Relaxed structures: Pmc21 InGaN2(100) [wurtzite (11-20)] on Fd-3m ZnAl2O4(100)

1 cell of InGaN2(100) on 1 of ZnAl2O4(100), with [010] along [011]; the film is strained by +4.6% and −2.5% in the plane and −0.2% along its normal. The learned potential PET-MAD placed the film on the substrate, for up to three pairs of terminations. DFT then relaxed up to 6 Å on each side of the interface, with the rest of the substrate held and the rest of the film rigid, and the same atoms of each slab alone.

The interface (18 Al, 14 Ga, 14 In, 28 N, 36 O and 9 Zn atoms), relaxed in r2SCAN+rVV10:
119
Lattice="5.7 0 0 0 5.7 0 0 0 56" pbc="T T F"
O 1.256 3.025 7.393
O 4.095 4.468 7.902
Al 5.627 3.745 8.069
Zn 2.728 3.066 8.534
O 5.605 1.133 9.571
Al 4.187 5.597 9.63
O 2.794 1.261 9.714
O 0.087 4.39 9.727
Al 1.339 0.062 9.941
O 2.712 4.457 9.958
Zn 5.699 2.673 10.778
O 4.083 0.008 11.634
O 1.557 0.072 11.745
Al 2.865 1.448 11.759
Al 2.824 4.289 11.796
O 1.567 2.847 11.904
O 4.112 2.855 11.886
Zn 5.629 0.003 12.805
O 2.85 1.587 13.686
O 2.85 4.113 13.686
Al 1.425 2.85 13.801
Al 4.275 2.85 13.801
O 0 1.587 13.915
O 0 4.113 13.915
Zn 2.85 0 14.808
O 1.263 2.85 15.701
O 4.437 2.85 15.701
Al 0 1.425 15.816
Al 0 4.275 15.816
O 1.263 0 15.93
O 4.437 0 15.93
Zn 2.85 2.85 16.823
O 0 1.263 17.717
O 0 4.437 17.717
Al 1.425 0 17.831
Al 4.275 0 17.831
O 2.85 1.263 17.946
O 2.85 4.437 17.946
Zn 0 2.85 18.839
O 1.587 0 19.732
O 4.113 0 19.732
Al 2.85 1.425 19.846
Al 2.85 4.275 19.846
O 1.587 2.85 19.961
O 4.113 2.85 19.961
Zn 0 5.631 20.834
O 2.861 1.569 21.751
O 2.853 4.125 21.77
O 5.675 1.584 21.865
Al 1.449 2.836 21.871
Al 4.258 2.868 21.853
O 0.013 4.077 22.001
Zn 2.917 0.01 22.962
Al 5.617 1.339 23.64
O 1.297 2.736 23.756
O 4.442 2.776 23.83
Al 0.028 4.188 23.934
O 1.207 0.048 23.956
O 4.531 5.623 23.985
Zn 2.877 2.856 25.172
Al 1.176 0.144 25.76
O 0.686 4.131 25.782
O 2.659 1.016 25.973
N 5.609 1.025 26.844
N 3.738 3.818 26.821
Ga 3.875 0.094 27.036
Ga 5.507 3.03 27.06
In 2.797 2.932 28.553
In 0.885 0.118 28.677
N 2.955 0.719 28.713
N 0.735 3.599 28.691
Ga 3.776 0.081 30.346
N 5.528 0.958 30.317
Ga 5.579 2.951 30.335
N 3.821 3.789 30.285
In 0.839 0.066 31.985
N 2.891 0.715 31.985
In 2.83 2.93 31.986
N 0.772 3.558 31.986
Ga 3.766 0.097 33.653
N 5.519 0.949 33.652
Ga 5.605 2.935 33.653
N 3.856 3.803 33.654
In 0.839 0.066 35.32
N 2.891 0.715 35.319
In 2.83 2.93 35.321
N 0.772 3.558 35.321
Ga 3.766 0.097 36.988
N 5.519 0.949 36.987
Ga 5.605 2.935 36.988
N 3.856 3.803 36.988
In 0.839 0.066 38.654
N 2.891 0.715 38.654
In 2.83 2.93 38.656
N 0.772 3.558 38.655
Ga 3.766 0.097 40.322
N 5.519 0.949 40.321
Ga 5.605 2.935 40.322
N 3.856 3.803 40.323
In 0.839 0.066 41.989
N 2.891 0.715 41.988
In 2.83 2.93 41.99
N 0.772 3.558 41.99
Ga 3.766 0.097 43.657
N 5.519 0.949 43.656
Ga 5.605 2.935 43.657
N 3.856 3.803 43.657
In 0.842 0.068 45.31
N 2.902 0.71 45.314
In 2.831 2.922 45.311
N 0.768 3.556 45.314
Ga 3.768 0.096 47.01
N 5.517 0.951 47.022
Ga 5.604 2.944 47.009
N 3.854 3.802 47.024
In 2.688 2.781 48.499
In 0.981 5.631 48.498
N 2.899 0.732 48.612
N 0.769 3.58 48.613

The strained slab of Pmc21 InGaN2(100) [wurtzite (11-20)] alone (14 Ga, 14 In and 28 N atoms), relaxed in r2SCAN+rVV10:
56
Lattice="5.7 0 0 0 5.7 0 0 0 35.84" pbc="T T F"
N 5.507 1.012 7.104
N 3.87 3.863 7.103
Ga 5.383 2.831 7.407
Ga 3.994 5.681 7.407
In 0.878 0.089 8.712
In 2.8 2.939 8.712
N 2.899 0.739 8.818
N 0.779 3.588 8.818
N 5.538 0.943 10.437
N 3.841 3.796 10.436
Ga 3.785 0.087 10.482
Ga 5.592 2.933 10.481
In 0.844 0.069 12.114
N 2.897 0.718 12.114
In 2.836 2.933 12.115
N 0.778 3.561 12.115
Ga 3.771 0.1 13.782
N 5.524 0.952 13.781
Ga 5.611 2.938 13.782
N 3.862 3.806 13.783
In 0.844 0.069 15.448
N 2.897 0.718 15.448
In 2.836 2.933 15.45
N 0.778 3.561 15.45
Ga 3.771 0.1 17.116
N 5.524 0.952 17.116
Ga 5.611 2.938 17.117
N 3.862 3.806 17.117
In 0.844 0.069 18.783
N 2.897 0.718 18.783
In 2.836 2.933 18.784
N 0.778 3.561 18.784
N 5.524 0.952 20.45
Ga 3.771 0.1 20.451
Ga 5.611 2.938 20.451
N 3.862 3.806 20.452
In 0.844 0.069 22.117
N 2.897 0.718 22.117
In 2.836 2.933 22.119
N 0.778 3.561 22.119
Ga 3.771 0.1 23.785
N 5.524 0.952 23.784
Ga 5.611 2.938 23.785
N 3.862 3.806 23.786
In 0.847 0.071 25.439
N 2.907 0.713 25.443
In 2.836 2.925 25.439
N 0.774 3.559 25.442
Ga 3.773 0.099 27.139
Ga 5.609 2.947 27.138
N 5.523 0.954 27.15
N 3.859 3.805 27.152
In 2.694 2.784 28.628
In 0.986 5.634 28.627
N 2.905 0.735 28.741
N 0.775 3.583 28.742

The interface (18 Al, 14 Ga, 14 In, 28 N, 36 O and 9 Zn atoms), relaxed in r2SCAN+rVV10:
119
Lattice="5.7 0 0 0 5.7 0 0 0 56" pbc="T T F"
O 1.222 3.282 7.367
Al 5.586 4.091 7.948
O 4.199 5.044 7.859
Zn 2.373 2.898 8.755
Al 4.188 5.674 9.581
O 5.65 1.139 9.661
O 0.074 4.367 9.722
O 2.756 1.27 9.788
O 2.735 4.435 9.948
Al 1.321 0.015 10.008
Zn 5.686 2.701 10.79
O 4.08 0.008 11.651
O 1.575 0.033 11.796
Al 2.866 1.433 11.813
Al 2.852 4.278 11.813
O 1.579 2.838 11.921
O 4.114 2.848 11.913
Zn 5.621 0 12.828
O 2.85 1.587 13.712
O 2.85 4.113 13.712
Al 1.425 2.85 13.827
Al 4.275 2.85 13.827
O 0 1.587 13.941
O 0 4.113 13.941
Zn 2.85 0 14.834
O 1.263 2.85 15.727
O 4.437 2.85 15.727
Al 0 1.425 15.842
Al 0 4.275 15.842
O 1.263 0 15.956
O 4.437 0 15.956
Zn 2.85 2.85 16.849
O 0 1.263 17.743
O 0 4.437 17.743
Al 1.425 0 17.857
Al 4.275 0 17.857
O 2.85 1.263 17.972
O 2.85 4.437 17.972
Zn 0 2.85 18.865
O 1.587 0 19.758
O 4.113 0 19.758
Al 2.85 1.425 19.872
Al 2.85 4.275 19.872
O 1.587 2.85 19.987
O 4.113 2.85 19.987
Zn 0 5.631 20.86
O 2.861 1.569 21.777
O 2.853 4.125 21.796
O 5.676 1.584 21.892
Al 1.45 2.836 21.897
Al 4.259 2.868 21.879
O 0.013 4.076 22.026
Zn 2.918 0.01 22.988
Al 5.618 1.339 23.666
O 1.297 2.735 23.782
O 4.443 2.777 23.856
O 1.208 0.048 23.982
Al 0.029 4.189 23.96
O 4.531 5.623 24.011
Zn 2.877 2.854 25.198
Al 1.177 0.143 25.786
O 0.687 4.13 25.808
O 2.66 1.015 25.998
N 3.738 3.817 26.847
N 5.609 1.024 26.87
Ga 3.876 0.093 27.062
Ga 5.508 3.028 27.086
In 2.798 2.93 28.579
In 0.886 0.117 28.703
N 2.957 0.718 28.74
N 0.736 3.598 28.717
N 5.528 0.956 30.342
N 3.821 3.787 30.31
Ga 3.776 0.079 30.372
Ga 5.58 2.95 30.361
In 0.839 0.065 32.011
N 2.891 0.714 32.011
In 2.83 2.928 32.012
N 0.772 3.557 32.012
Ga 3.766 0.096 33.679
N 5.519 0.948 33.678
Ga 5.605 2.934 33.679
N 3.856 3.802 33.679
In 0.839 0.065 35.345
N 2.891 0.714 35.345
In 2.83 2.928 35.347
N 0.772 3.557 35.346
Ga 3.766 0.096 37.013
N 5.519 0.948 37.012
Ga 5.605 2.934 37.013
N 3.856 3.802 37.014
In 0.839 0.065 38.68
N 2.891 0.714 38.679
In 2.83 2.928 38.681
N 0.772 3.557 38.681
Ga 3.766 0.096 40.348
N 5.519 0.948 40.347
Ga 5.605 2.934 40.348
N 3.856 3.802 40.348
In 0.839 0.065 42.014
N 2.891 0.714 42.014
In 2.83 2.928 42.015
N 0.772 3.557 42.015
Ga 3.766 0.096 43.682
N 5.519 0.948 43.681
Ga 5.605 2.934 43.682
N 3.856 3.802 43.683
In 0.842 0.067 45.336
N 2.902 0.709 45.34
In 2.831 2.921 45.336
N 0.768 3.555 45.339
Ga 3.768 0.095 47.035
N 5.517 0.95 47.047
Ga 5.604 2.943 47.035
N 3.854 3.801 47.049
In 2.689 2.78 48.525
In 0.981 5.63 48.524
N 2.899 0.731 48.638
N 0.769 3.579 48.639

The interface (18 Al, 14 Ga, 14 In, 28 N, 36 O and 9 Zn atoms), relaxed in r2SCAN+rVV10:
119
Lattice="5.7 0 0 0 5.7 0 0 0 56" pbc="T T F"
O 1.222 3.282 7.258
O 4.199 5.044 7.75
Al 5.586 4.091 7.839
Zn 2.373 2.898 8.646
Al 4.188 5.674 9.472
O 5.65 1.139 9.553
O 0.074 4.367 9.614
O 2.756 1.27 9.679
O 2.735 4.435 9.84
Al 1.321 0.015 9.899
Zn 5.686 2.701 10.681
O 4.08 0.008 11.542
O 1.575 0.033 11.687
Al 2.866 1.433 11.704
Al 2.852 4.278 11.705
O 1.579 2.838 11.813
O 4.114 2.848 11.805
Zn 5.621 0 12.719
O 2.85 1.587 13.604
O 2.85 4.113 13.604
Al 1.425 2.85 13.718
Al 4.275 2.85 13.718
O 0 1.587 13.832
O 0 4.113 13.832
Zn 2.85 0 14.726
O 1.263 2.85 15.619
O 4.437 2.85 15.619
Al 0 1.425 15.733
Al 0 4.275 15.733
O 1.263 0 15.848
O 4.437 0 15.848
Zn 2.85 2.85 16.741
O 0 1.263 17.634
O 0 4.437 17.634
Al 1.425 0 17.748
Al 4.275 0 17.748
O 2.85 1.263 17.863
O 2.85 4.437 17.863
Zn 0 2.85 18.756
O 1.587 0 19.649
O 4.113 0 19.649
Al 2.85 1.425 19.764
Al 2.85 4.275 19.764
O 1.587 2.85 19.878
O 4.113 2.85 19.878
Zn 5.699 5.628 20.748
O 2.863 1.565 21.667
O 2.854 4.128 21.692
O 5.666 1.582 21.774
Al 1.451 2.833 21.784
Al 4.253 2.867 21.773
O 0.007 4.074 21.917
Zn 2.923 0.016 22.902
Al 5.637 1.334 23.543
O 1.302 2.718 23.65
O 4.447 2.773 23.775
Al 0.043 4.184 23.84
O 1.207 0.048 23.874
O 4.544 5.625 23.925
Zn 2.877 2.799 25.135
O 0.693 4.106 25.625
Al 1.233 0.075 25.713
O 2.696 0.972 25.784
N 3.611 3.564 26.993
N 0.179 0.783 27.093
In 5.646 2.913 27.136
In 3.91 5.691 27.102
N 2.805 0.944 28.739
Ga 2.815 2.935 28.679
N 1.066 3.822 28.726
Ga 1.056 0.114 28.778
In 3.795 0.07 30.407
N 0.147 0.735 30.407
In 0.068 2.939 30.408
N 3.706 3.567 30.375
Ga 1.016 0.113 32.06
N 2.769 0.965 32.059
Ga 2.856 2.951 32.06
N 1.107 3.819 32.06
In 3.789 0.082 33.726
N 0.142 0.731 33.726
In 0.081 2.945 33.728
N 3.723 3.574 33.727
Ga 1.016 0.113 35.394
N 2.769 0.965 35.393
Ga 2.856 2.951 35.394
N 1.107 3.819 35.395
In 3.789 0.082 37.061
N 0.142 0.731 37.061
In 0.081 2.945 37.062
N 3.723 3.574 37.062
Ga 1.016 0.113 38.729
N 2.769 0.965 38.728
Ga 2.856 2.951 38.729
N 1.107 3.819 38.729
In 3.789 0.082 40.395
N 0.142 0.731 40.395
In 0.081 2.945 40.397
N 3.723 3.574 40.397
Ga 1.016 0.113 42.063
N 2.769 0.965 42.062
Ga 2.856 2.951 42.063
N 1.107 3.819 42.064
In 3.789 0.082 43.73
N 0.142 0.731 43.73
In 0.081 2.945 43.731
N 3.723 3.574 43.731
Ga 1.03 0.102 45.362
N 2.784 0.958 45.408
Ga 2.838 2.948 45.364
N 1.085 3.81 45.412
N 0.147 0.752 47.032
N 3.719 3.601 47.033
In 3.824 0.112 47.135
In 0.042 2.962 47.136
Ga 1.239 0.008 48.444
Ga 2.627 2.859 48.443
N 2.753 1.039 48.746
N 1.112 3.888 48.748

The strained slab of Pmc21 InGaN2(100) [wurtzite (11-20)] alone (14 Ga, 14 In and 28 N atoms), relaxed in r2SCAN+rVV10:
56
Lattice="5.7 0 0 0 5.7 0 0 0 35.84" pbc="T T F"
N 0.146 0.746 7.107
N 3.739 3.596 7.109
In 5.667 2.806 7.193
In 3.919 5.656 7.192
Ga 1.02 0.115 8.707
N 2.769 0.973 8.686
Ga 2.866 2.964 8.708
N 1.117 3.823 8.686
In 3.793 0.088 10.392
N 0.154 0.731 10.406
In 0.092 2.941 10.393
N 3.73 3.578 10.408
Ga 1.022 0.114 12.055
N 2.775 0.966 12.054
Ga 2.862 2.952 12.055
N 1.113 3.82 12.056
In 3.795 0.084 13.722
N 0.148 0.732 13.721
In 0.086 2.947 13.723
N 3.729 3.575 13.723
Ga 1.022 0.114 15.39
N 2.775 0.966 15.389
Ga 2.862 2.952 15.39
N 1.113 3.82 15.39
In 3.795 0.084 17.056
N 0.148 0.732 17.056
In 0.086 2.947 17.057
N 3.729 3.575 17.057
Ga 1.022 0.114 18.724
N 2.775 0.966 18.723
Ga 2.862 2.952 18.724
N 1.113 3.82 18.725
In 3.795 0.084 20.391
N 0.148 0.732 20.39
In 0.086 2.947 20.392
N 3.729 3.575 20.392
Ga 1.022 0.114 22.059
N 2.775 0.966 22.058
Ga 2.862 2.952 22.059
N 1.113 3.82 22.059
In 3.795 0.084 23.725
N 0.148 0.732 23.725
In 0.086 2.947 23.726
N 3.729 3.575 23.726
Ga 1.036 0.103 25.357
N 2.79 0.959 25.403
Ga 2.844 2.95 25.359
N 1.091 3.811 25.407
N 0.153 0.754 27.027
N 3.725 3.603 27.028
In 3.83 0.114 27.13
In 0.048 2.963 27.131
Ga 1.245 0.01 28.439
Ga 2.633 2.86 28.438
N 2.759 1.041 28.741
N 1.118 3.89 28.744
